Relaxed crystal structures

Ba3Al5 (R-3m), relaxed in r2SCAN:
{"group": "R-3m", "cell": {"a": 5.997, "c": 22.449}, "sites": [["Ba", "3b", 0, 0, 0.5], ["Ba", "6c", 0, 0, 0.0835], ["Al", "6c", 0, 0, 0.2415], ["Al", "9e", 0.5, 0, 0]]}

Ba3Al4 (I4/mmm), relaxed in r2SCAN:
{"group": "I4/mmm", "cell": {"a": 4.611, "c": 22.599}, "sites": [["Ba", "2a", 0, 0, 0], ["Ba", "4e", 0, 0, 0.3669], ["Al", "4d", 0, 0.5, 0.25], ["Al", "4e", 0, 0, 0.182]]}
